Relaxed surfaces of SnSeS (P-3m1)

Miller indices refer to the conventional cell with roughly a = 3.7 Å, c = 12.2 Å. A slab's termination, or an adsorbate's site, needn't be the most stable one. Unless it was free, the lattice is the bulk crystal's, which may come from another functional.

A (0001) slab (2 S, 2 Se and 2 Sn atoms), relaxed in r2SCAN+rVV10 with the first 2 atoms held:
6
Lattice="3.7439 0 0 -1.8719 3.2423 0 0 0 23.4147" pbc="T T F"
Se 0 2.162 10.342
S 1.872 1.081 13.402
Se 1.872 1.081 7.142
Sn 0 0 8.742
Sn 0 0 14.838
S 0 2.162 16.273

A (10-16) slab (14 S, 14 Se and 14 Sn atoms), relaxed in r2SCAN+rVV10:
42
Lattice="3.7439 0 0 0 22.9597 0 0 0 28.4734" pbc="T T F"
Se 0 4.684 7.326
S 1.872 15.801 7.875
Se 1.872 1.181 8.677
Sn 1.872 3.816 8.861
S 0 12.508 9.172
Sn 0 15.006 9.278
Se 0 21.323 10.438
Sn 0 1.089 10.645
S 1.872 9.837 10.822
Se 0 3.784 10.864
Sn 1.872 12.391 10.991
S 1.872 14.924 11.16
Se 1.872 18.491 12.283
S 0 7.126 12.444
Sn 1.872 21.206 12.372
Se 1.872 0.957 12.566
Sn 0 9.676 12.61
S 0 12.226 12.773
S 1.872 4.418 14.073
Sn 1.872 6.967 14.237
Se 0 15.746 14.162
Sn 0 18.447 14.237
Se 0 21.149 14.311
S 1.872 9.517 14.401
S 0 1.709 15.701
Sn 0 4.259 15.863
Se 1.872 12.977 15.908
S 0 6.809 16.03
Sn 1.872 15.688 16.101
Se 1.872 18.403 16.19
S 1.872 21.97 17.313
Sn 1.872 1.544 17.482
Se 0 10.151 17.61
S 1.872 4.098 17.652
Sn 0 12.845 17.828
Se 0 15.571 18.036
Sn 0 21.888 19.196
S 0 1.426 19.301
Sn 1.872 10.119 19.613
Se 1.872 12.754 19.796
S 1.872 21.094 20.599
Se 0 9.251 21.147

A (01-14) slab (10 S, 10 Se and 10 Sn atoms), relaxed in r2SCAN+rVV10:
30
Lattice="3.7439 0 0 0 17.8016 0 0 0 24.0163" pbc="T T F"
Se 1.872 1.648 7.088
S 1.872 10.688 7.375
Se 1.872 15.795 7.414
S 1.872 7.279 7.602
Sn 0 17.542 7.709
Sn 0 8.875 7.895
Se 0 4.206 9.318
S 0 13.077 9.495
Sn 1.872 2.323 9.714
Sn 1.872 11.334 9.836
Se 0 0.42 10.239
S 0 9.557 10.283
Se 1.872 6.614 11.618
S 1.872 15.379 11.666
Sn 0 4.724 12.008
Sn 0 13.625 12.008
Se 1.872 2.835 12.399
S 1.872 11.872 12.351
S 0 17.693 13.733
Se 0 9.029 13.777
Sn 1.872 15.917 14.181
Sn 1.872 7.126 14.302
S 0 14.173 14.521
Se 0 5.243 14.698
Sn 0 0.574 16.122
Sn 0 9.709 16.307
S 1.872 2.169 16.414
Se 1.872 11.456 16.602
S 1.872 16.562 16.642
Se 1.872 7.801 16.928

A (10-14) slab (10 S, 10 Se and 10 Sn atoms), relaxed in r2SCAN+rVV10:
30
Lattice="3.7439 0 0 0 17.8016 0 0 0 26.9776" pbc="T T F"
Se 0 6.386 7.098
S 0 15.364 7.749
Sn 1.872 5.889 8.788
Se 1.872 3.28 9.203
Sn 1.872 14.824 9.267
S 1.872 12.348 9.607
Se 0 6.313 10.749
Sn 0 3.636 11.14
S 0 15.074 11.137
Sn 0 12.555 11.421
Se 0 0.945 11.564
S 0 10.012 11.695
Se 1.872 3.938 13.046
S 1.872 12.701 13.206
Sn 1.872 1.266 13.489
Sn 1.872 10.167 13.489
S 1.872 7.633 13.771
Se 1.872 16.397 13.932
S 0 10.322 15.283
Se 0 1.588 15.413
Sn 0 7.78 15.557
S 0 5.26 15.841
Sn 0 16.698 15.837
Se 0 14.022 16.228
S 1.872 7.987 17.37
Sn 1.872 5.511 17.711
Se 1.872 17.054 17.775
Sn 1.872 14.445 18.189
S 0 4.971 19.229
Se 0 13.949 19.879
